Relaxed structures: amorphous Hf30In30Sn20Zn20 oxide

A learned potential made each cell by melting and quenching, and DFT then relaxed it at 0 K.

A cell of the glass, with its volume free (Hf11In12O64Sn8Zn8), relaxed in r2SCAN+rVV10:
103
Lattice="10.9281 0 0 0 10.9281 0 0 0 10.9281" pbc="T T T"
Hf 9.189 10.637 0.022
O 1.462 6.265 0.125
O 4.876 0.021 0.173
O 2.656 3.069 0.266
O 7.966 7.067 0.329
O 2.045 0.262 0.499
Sn 6.527 8.367 0.737
Sn 3.204 6.824 0.88
O 7.401 10.142 0.901
Zn 5.364 4.25 1.011
Zn 0.44 7.805 1.031
Hf 6.378 1.145 1.153
In 3.571 9.916 1.543
O 4.732 7.983 1.572
O 10.05 0.212 1.763
In 10.606 4.315 1.796
Zn 1.032 1.084 1.911
Zn 2.809 3.761 2.043
O 10.386 6.629 2.128
O 5.093 2.433 2.229
O 3.825 5.413 2.184
O 6.444 5.212 2.262
In 8.303 6.412 2.393
O 2.106 8.035 2.359
O 7.674 1.9 2.59
O 5.477 10.824 2.685
O 6.992 8.047 2.75
O 10.896 2.414 2.879
O 8.934 4.526 2.989
O 1.327 4.795 2.986
O 2.62 2.24 3.266
Sn 9.369 1.155 3.444
In 5.069 6.456 3.544
O 2.962 10.544 3.458
In 7.126 3.722 3.677
Hf 4.34 1.315 3.794
Sn 6.335 9.507 4.045
O 8.136 10.439 3.958
In 0.238 6.334 4.111
O 4.635 8.44 4.172
Hf 2.611 8.63 4.324
O 9.071 7.093 4.422
O 10.702 10.861 4.5
In 1.401 3.335 4.587
O 6.487 5.615 4.85
O 3.023 6.7 4.924
In 9.516 9.179 4.882
O 5.609 2.729 4.961
O 8.669 2.439 5.063
O 0.615 8.204 5.123
O 5.582 0.087 5.24
O 10.848 4.679 5.285
O 6.88 8.468 5.731
O 3.388 1.467 5.822
O 2.956 4.127 5.852
In 1.207 0.304 5.996
In 7.133 1.379 5.954
Hf 7.834 6.559 5.957
O 0.454 2.153 6.071
O 2.627 9.694 6.088
Hf 9.882 3.535 6.581
O 8.249 10.766 6.697
Sn 4.413 3.071 6.755
O 8.527 4.954 6.815
Sn 3.031 5.922 6.783
O 9.227 8.253 6.782
In 4.223 10.812 6.847
O 1.07 6.345 7.076
O 4.975 4.915 7.39
Hf 0.243 8.076 7.404
O 6.089 2.103 7.634
Sn 7.413 9.168 7.626
O 0.266 10.254 7.686
O 4.223 7.295 7.774
O 7.231 7.122 8.015
Zn 9.519 0.35 8.071
O 8.855 2.316 8.146
O 5.529 9.835 8.066
O 0.107 3.892 8.21
O 3.569 2.614 8.528
O 2.578 5.378 8.697
O 1.799 8.464 8.662
O 3.083 10.755 8.811
Hf 5.649 6.089 8.881
O 10.253 6.947 8.93
Hf 3.923 8.825 9.025
Sn 7.188 2.752 9.245
O 8.46 9.804 9.211
Hf 0.679 5.506 9.252
O 7.175 4.768 9.415
Zn 8.526 6.359 9.519
Zn 10.447 2.671 9.631
Hf 1.227 10.161 9.731
O 10.665 0.778 9.813
Zn 3.385 4.112 9.776
O 5.557 7.971 9.932
In 3.625 1.431 10.251
O 4.551 5.577 10.565
O 7.994 1.475 10.659
O 5.698 2.669 10.659
O 10.464 4.286 10.685
O 2.925 8.729 10.802
O 10.772 9.23 10.838

A cell of the glass, with its volume free (Hf12In12O63Sn7Zn7), relaxed in r2SCAN+rVV10:
101
Lattice="10.8112 0 0 0 10.8112 0 0 0 10.8112" pbc="T T T"
O 1.873 0.528 0.064
In 6.727 0.558 0.264
O 10.286 2.704 0.442
In 8.097 7.063 0.641
Hf 3.605 10.525 0.748
O 1.039 6.034 0.78
O 4.442 5.971 0.783
In 2.741 4.843 1.037
Zn 10.103 0.733 1.107
O 4.36 3.16 1.088
O 7.036 2.65 1.343
Zn 10.64 4.426 1.256
Hf 5.898 4.552 1.291
O 2.969 8.75 1.575
O 8.243 0.306 1.774
O 5.367 10.641 1.767
O 7.552 5.442 1.93
In 0.957 7.857 1.962
O 7.297 8.419 1.986
O 10.756 9.673 2.033
O 9.608 7.198 2.504
O 3.068 0.861 2.629
In 5.432 8.724 2.687
O 2.322 3.953 2.816
O 10.602 1.444 2.884
Hf 7.413 1.637 3.141
Sn 3.899 2.755 3.05
O 10.526 4.526 3.151
In 8.899 9.286 3.188
O 5.194 4.378 3.311
In 1.12 10.745 3.445
Sn 8.864 5.56 3.507
O 5.511 1.66 3.72
O 8.406 3.248 3.726
O 1.513 6.891 3.739
O 4.709 7.186 3.88
O 2.746 9.631 4.146
Hf 10.324 2.76 4.334
Zn 1.818 5.07 4.306
O 8.043 0.206 4.49
Hf 4.049 0.274 4.545
Zn 3.039 7.799 4.574
O 5.556 9.785 4.612
O 7.315 5.698 4.768
O 10.655 9.359 4.764
O 3.357 2.297 4.92
Sn 5.297 5.608 4.935
O 7.973 8.409 4.996
O 0.808 1.201 5.247
Zn 0.418 7.579 5.319
O 0.897 3.815 5.435
O 9.817 6.177 5.452
O 3.491 5.152 5.71
Hf 7.038 9.964 6.007
O 9.372 2.689 6.14
Sn 8.017 6.907 6.314
O 3.254 0.215 6.372
O 2.199 7.446 6.357
In 10.635 10.641 6.417
Hf 2.145 2.264 6.515
O 5.929 6.444 6.774
O 6.279 0.878 6.946
In 10.283 4.571 7.091
O 8.701 0.068 7.178
O 6.735 3.541 7.329
Zn 3.15 8.733 7.384
O 5.198 9.372 7.359
Hf 7.994 2.067 7.519
Sn 2.774 5.677 7.619
O 7.635 8.516 7.576
O 1.653 3.856 7.75
O 8.459 5.652 7.784
O 3.69 2.211 7.892
Sn 4.54 0.431 7.974
O 0.981 1.073 7.978
O 10.723 9.226 7.969
O 0.692 6.108 8.159
Hf 6.384 5.139 8.379
O 9.589 3.218 8.623
O 4.365 4.771 8.566
O 3.687 7.247 8.687
O 3.018 10.07 8.773
Hf 8.879 9.699 8.942
Hf 5.784 8.326 9.035
Hf 1.141 10.15 9.413
O 7.736 1.545 9.478
In 0.647 2.54 9.481
In 4.123 3.013 9.732
O 6.695 6.73 9.781
O 7.077 9.691 9.826
Sn 0.015 6.723 9.877
O 4.807 0.946 10.03
O 10.093 0.034 10.06
O 9.345 8.039 10.07
O 6.441 4.111 10.158
O 2.189 3.602 10.333
O 1.312 8.261 10.29
In 8.427 3.315 10.469
O 4.705 9.006 10.535
O 9.447 5.394 10.711
Zn 3.372 7.569 10.68

A cell of the glass, with its volume free (Hf11In10O61Sn8Zn8), relaxed in r2SCAN+rVV10:
98
Lattice="10.8422 0 0 0 10.8422 0 0 0 10.8422" pbc="T T T"
O 5.465 5.822 0.014
O 6.967 0.345 0.232
O 6.191 8.556 0.184
O 0.224 3.873 0.438
In 0.702 1.773 0.648
Hf 8.824 10.638 0.878
O 0.269 6.775 1.064
O 7.846 4.183 1.317
Zn 5.517 10.088 1.319
O 9.431 8.592 1.388
O 0.279 10.716 1.437
Hf 7.448 7.765 1.546
O 3.708 8.566 1.533
In 4.301 6.357 1.65
O 4.619 0.894 1.695
Zn 5.688 2.538 1.667
In 9.756 4.856 1.712
O 2.556 5.186 1.691
O 7.302 9.649 2.34
O 1.722 2.336 2.411
O 9.066 1.007 2.623
O 5.052 4.37 2.566
O 8.72 6.49 2.691
O 6.036 6.898 2.801
Zn 3.253 1.11 2.929
Hf 10.569 7.581 3.046
In 7.151 4.985 3.166
Sn 1.898 4.123 3.297
O 0.336 5.437 3.288
Sn 0.027 0.171 3.377
O 6.514 2.678 3.589
O 2.007 10.669 3.701
O 8.995 3.978 3.797
O 9.942 9.324 3.846
Hf 8.307 1.99 4.211
O 1.57 7.875 4.205
Zn 7.903 9.576 4.189
Hf 4.91 3.743 4.53
O 3.217 5.056 4.509
O 3.638 2.176 4.576
O 0.779 3.467 4.883
O 9.909 6.961 4.904
Zn 5.737 7.07 4.85
O 10.235 1.125 4.962
Sn 10.234 4.94 5.133
O 7.516 0.358 5.156
O 6.316 5.12 5.217
Sn 2.515 9.517 5.203
O 4.057 7.841 5.281
O 7.23 8.127 5.331
Sn 2.436 6.647 5.731
O 4.291 10.391 5.931
O 8.556 2.596 6.137
O 5.576 2.812 6.293
In 0.632 2.017 6.414
O 0.781 5.732 6.427
Sn 8.801 7.611 6.404
O 1.922 0.275 6.548
Hf 3.998 1.491 6.523
O 8.728 5.348 6.508
O 9.263 9.497 6.715
O 2.181 8.451 6.902
Hf 8.375 0.382 6.971
Hf 7.226 3.902 7.061
O 2.574 2.709 7.172
O 3.372 5.713 7.228
In 4.326 8.92 7.428
Zn 1.875 4.494 7.673
O 0.069 3.595 7.824
O 10.265 0.838 7.853
Zn 9.926 5.394 8.172
O 5.581 7.581 8.225
O 6.788 10.443 8.159
O 7.612 2.027 8.26
O 8.798 7.335 8.382
O 4.544 1.399 8.531
O 6.069 4.692 8.464
In 1.213 10.457 8.46
O 8.517 4.279 9.003
In 4.429 5.893 8.974
In 9.665 2.506 9.07
O 3.347 9.78 9.126
Zn 3.042 2.438 9.219
In 7.155 8.601 9.17
O 0.253 6.233 9.401
Sn 6.264 1.241 9.483
O 2.762 4.297 9.582
O 1.633 1.271 9.747
O 0.847 9.02 10.001
O 8.936 9.501 9.976
O 2.969 6.842 10.307
Hf 9.996 7.751 10.321
Hf 7.061 4.731 10.36
O 6.057 2.917 10.626
Hf 1.515 5.404 10.742
Sn 2.727 8.765 10.69
O 9.554 1.472 10.792
O 8.247 6.597 10.816

A cell of the glass, with its volume free (Hf12In12O63Sn7Zn7), relaxed in r2SCAN+rVV10:
101
Lattice="10.8916 0 0 0 10.8916 0 0 0 10.8916" pbc="T T T"
O 9.785 3.168 0.445
In 2.635 5.643 0.398
Zn 7.05 10.073 0.448
Hf 9.784 1.12 0.499
In 3.403 2.253 0.524
O 0.707 0.066 0.55
Hf 6.949 5.992 0.588
O 8.946 10.04 0.978
O 7.748 1.641 1.059
O 5.33 2.654 1.057
Hf 10.174 6.71 1.106
O 1.459 2.55 1.263
Hf 4.385 8.213 1.267
O 3.278 0.265 1.431
O 2.512 7.401 1.621
O 5.684 9.712 1.722
O 7.525 4.479 1.766
O 8.277 7.016 1.783
Zn 9.394 3.938 2.241
O 2.953 4.625 2.203
O 5.585 6.685 2.198
O 10.869 5.169 2.345
Hf 1.493 0.879 2.42
O 10.173 0.924 2.523
Sn 6.779 2.767 2.552
O 10.739 7.973 2.597
Sn 9.702 9.712 2.901
O 3.671 8.931 3.131
Hf 4.642 10.734 3.151
O 0.876 10.087 3.405
Sn 1.409 4.516 3.627
In 4.33 5.534 3.561
Hf 1.751 8.223 3.583
O 7.916 8.961 3.587
O 5.98 1.326 3.746
O 8.53 2.94 3.706
In 7.199 7.016 3.663
O 3.112 1.02 3.812
O 5.758 4.034 3.763
O 0.908 2.518 3.908
O 2.336 6.359 4.32
In 9.982 1.616 4.632
O 9.236 10.617 4.738
O 3.157 3.99 4.846
O 8.551 5.914 4.753
O 5.357 6.909 4.869
O 5.551 9.868 4.912
In 5.096 2.717 5.235
O 0.135 4.909 5.239
Zn 8.148 4.105 5.333
O 0.195 8.067 5.316
O 2.633 9.164 5.352
In 2.191 1.808 5.521
Hf 7.552 9.79 5.477
Sn 4.432 8.435 5.81
Hf 9.79 6.774 6.147
O 0.599 0.665 6.15
O 9.448 2.655 6.35
O 6.611 3.598 6.348
O 8.07 8.061 6.273
In 2.625 5.437 6.418
In 0.971 9.595 6.538
O 3.954 1.719 6.641
O 1.772 3.343 7.033
O 7.632 0.086 7.068
Sn 10.765 4.01 7.08
O 3.476 7.205 7.082
O 0.761 5.955 7.439
O 9.048 5.201 7.453
O 4.162 4.528 7.58
O 5.197 9.031 7.631
Zn 8.826 1.422 7.821
Hf 6.096 4.374 8.09
O 9.897 7.841 8.085
O 6.146 6.406 8.201
Zn 7.758 7.474 8.201
Hf 3.296 2.758 8.354
Zn 6.431 10.296 8.449
O 1.366 9.162 8.569
O 7.795 2.75 8.793
O 10.7 3.317 8.921
Sn 4.497 7.53 8.873
O 5.167 2.745 9.004
Hf 0.814 7.183 9.079
O 9.533 0.494 9.463
O 2.74 6.71 9.49
O 2.823 1.228 9.552
In 8.992 4.308 9.592
O 7.471 8.853 9.584
In 9.489 9.338 9.695
O 6.175 0.345 10.058
O 2.787 3.862 10.119
O 6.73 4.46 10.139
In 2.248 10.266 10.223
O 3.898 9.006 10.312
Sn 6.573 2.248 10.351
O 8.762 6.171 10.437
Zn 0.772 3.578 10.605
O 0.558 5.664 10.596
O 5.174 6.848 10.713
O 10.838 8.138 10.692

A cell of the glass, with its volume free (Hf11In12O64Sn8Zn8), relaxed in r2SCAN+rVV10:
103
Lattice="10.7965 0 0 0 10.7965 0 0 0 10.7965" pbc="T T T"
O 4.342 3.879 0.063
O 7.399 3.819 0.196
O 9.503 6.513 0.19
O 1.819 1.95 0.354
O 10.611 10.077 0.433
O 1.26 4.611 0.701
In 5.819 7.737 0.747
O 8.023 8.471 1.026
O 10.204 2.768 1.054
Hf 3.633 2.124 1.237
Sn 1.417 8.945 1.198
O 5.71 9.722 1.31
O 4.356 6.2 1.374
O 7.931 1.26 1.463
Hf 5.983 4.697 1.571
In 10.326 0.807 1.915
Zn 7.616 10.15 1.858
Hf 8.958 6.929 2.138
O 3.13 8.41 2.139
O 5.343 2.755 2.221
O 0.029 7.812 2.265
Hf 0.762 3.824 2.459
O 6.883 6.353 2.481
O 3.569 0.748 2.702
O 2.712 3.264 2.719
O 1.146 10.289 2.71
O 9.76 5.088 2.903
O 7.279 3.925 3.008
In 4.527 9.755 3.015
In 2.962 6.605 3.133
Sn 6.881 1.963 3.25
O 9.356 10.572 3.485
O 6.563 0.004 3.601
O 0.456 1.948 3.641
O 1.412 5.351 3.55
O 4.609 5.243 3.736
O 8.518 8.071 3.771
Sn 2.081 0.644 4.095
O 5.644 8.363 4.093
In 10.613 8.773 4.169
O 8.61 2.231 4.365
Sn 8.735 4.228 4.355
In 3.862 3.479 4.538
Hf 5.942 6.465 4.672
O 1.895 7.695 4.681
Sn 7.381 9.352 4.851
O 3.433 10.006 4.917
O 5.861 2.514 5.115
Hf 9.848 0.866 5.287
O 7.51 5.436 5.313
O 2.937 1.869 5.421
Zn 0.856 5.949 5.358
O 0.816 10.337 5.359
O 10.231 7.277 5.744
O 9.077 9.85 5.938
O 2.263 4.511 5.951
O 9.728 4.621 6.078
O 7.045 7.728 6.117
O 4.772 6.193 6.306
Hf 2.282 8.864 6.299
Zn 4.653 10.341 6.366
O 6.587 10.462 6.387
O 0.039 2.06 6.477
Zn 1.746 2.738 6.7
Hf 8.666 6.524 6.718
O 8.454 1.465 6.941
Sn 6.455 1.771 6.915
O 4.094 8.689 7.243
O 1.898 7.073 7.332
Zn 9.538 3.154 7.414
Sn 3.194 5.444 7.451
O 4.833 0.891 7.686
O 4.249 3.667 7.779
O 1.908 10.021 7.921
In 8.367 10.076 7.901
In 5.798 7.518 7.974
O 7.201 5.512 8.11
O 9.738 6.114 8.37
O 7.861 8.122 8.505
O 1.668 2.011 8.613
O 6.837 2.664 8.717
O 10.339 9.189 8.837
In 3.692 1.998 8.929
O 1.728 4.85 8.983
O 4.294 6.153 9.001
In 0.583 7.069 8.964
In 5.682 4.405 9.175
Zn 3.363 9.083 9.206
O 9.457 3.705 9.323
Hf 0.79 10.792 9.423
O 10.123 1.4 9.613
O 7.626 0.183 9.667
O 5.213 8.697 9.687
Sn 8.383 5.412 9.798
Hf 0.633 3.208 10.077
Zn 9.032 8.613 10.216
Zn 5.808 10.503 10.228
Hf 8.288 2.05 10.313
O 4.606 1.147 10.549
O 1.834 7.461 10.539
O 2.343 10.073 10.545
O 6.527 5.998 10.635
In 2.969 5.613 10.68

A cell of the glass, with its volume free (Hf11In10O61Sn8Zn8), relaxed in r2SCAN+rVV10:
98
Lattice="10.7909 0 0 0 10.7909 0 0 0 10.7909" pbc="T T T"
Hf 2.793 5.395 0.069
Zn 6.252 4.552 0.282
O 2.546 0.235 0.44
O 1.028 6.42 0.405
O 7.849 8.241 0.412
Sn 3.745 1.842 0.531
O 10.518 2.701 0.492
O 0.562 9.13 0.816
In 6.081 9.363 0.765
O 5.461 2.915 1.045
O 4.356 8.396 1.271
In 9.347 9.479 1.485
O 8.17 2.542 1.6
O 9.226 5.493 1.658
In 2.441 9.337 1.753
O 4.808 0.678 1.967
O 3.597 5.605 1.971
O 6.239 5.559 2.094
Sn 0.271 6.611 2.236
O 7.238 10.416 2.164
Hf 9.911 3.525 2.308
Hf 6.656 1.62 2.478
Zn 4.668 4.062 2.538
O 0.844 4.653 2.499
O 3.072 2.729 2.645
O 9.414 7.773 2.739
Sn 4.803 7.044 2.758
O 1.868 7.667 2.801
O 10.032 10.706 2.922
O 6.646 7.948 3.065
Sn 7.84 6.145 3.292
O 2.383 10.759 3.326
O 0.246 2.389 3.528
O 5.436 2.734 3.822
Hf 3.831 1.209 3.875
O 8.992 4.517 3.991
Hf 0.576 0.444 4.112
Hf 1.821 3.755 4.099
O 7.461 1.11 4.229
O 4.016 8.085 4.236
Hf 6.913 9.743 4.151
O 0.184 6.505 4.385
Zn 9.923 8.341 4.581
O 5.116 10.606 4.606
O 6.345 5.501 4.799
O 2.775 5.291 4.936
In 2.095 7.346 4.927
O 0.804 9.201 5.062
O 8.641 9.726 5.081
O 2.709 2.216 5.228
O 8.493 6.929 5.17
In 6.098 3.49 5.641
O 0.541 3.958 5.738
Hf 9.968 5.369 5.719
O 6.231 8.456 5.738
O 10.709 0.916 5.957
In 8.685 1.159 5.992
Hf 4.353 9.283 6.064
O 7.992 3.068 6.402
Hf 6.982 6.601 6.544
O 2.786 10.709 6.454
O 3.197 7.831 6.712
O 5.056 1.928 6.846
Zn 7.972 9.221 6.825
Zn 1.899 5.054 6.856
O 0.606 6.54 7.025
In 0.748 9.997 6.99
O 7.238 0.2 7.125
Hf 3.097 1.765 7.349
O 8.654 5.527 7.262
O 6.107 4.835 7.415
O 3.042 3.744 7.591
O 9.649 9.774 7.78
O 4.806 9.75 8.023
O 7.31 7.856 8.062
Sn 7.952 3.928 8.26
Zn 4.514 4.545 8.433
Sn 5.892 0.743 8.464
Zn 3.436 8.512 8.625
O 1.392 1.415 8.706
O 9.654 2.877 8.755
O 1.463 9.075 8.754
O 1.2 4.941 9.138
Sn 0.801 7.012 9.059
O 7.003 2.356 9.186
O 4.185 1.518 9.291
O 2.83 6.906 9.431
In 8.49 9.097 9.365
Sn 0.709 3.11 9.59
O 9.77 7.402 9.587
O 7.804 4.829 10.04
O 6.767 10.544 10.013
In 0.826 10.575 10.12
O 4.664 5.162 10.17
In 8.646 1.843 10.412
O 9.512 10.762 10.493
O 2.485 3.34 10.738
Zn 8.665 6.375 10.753
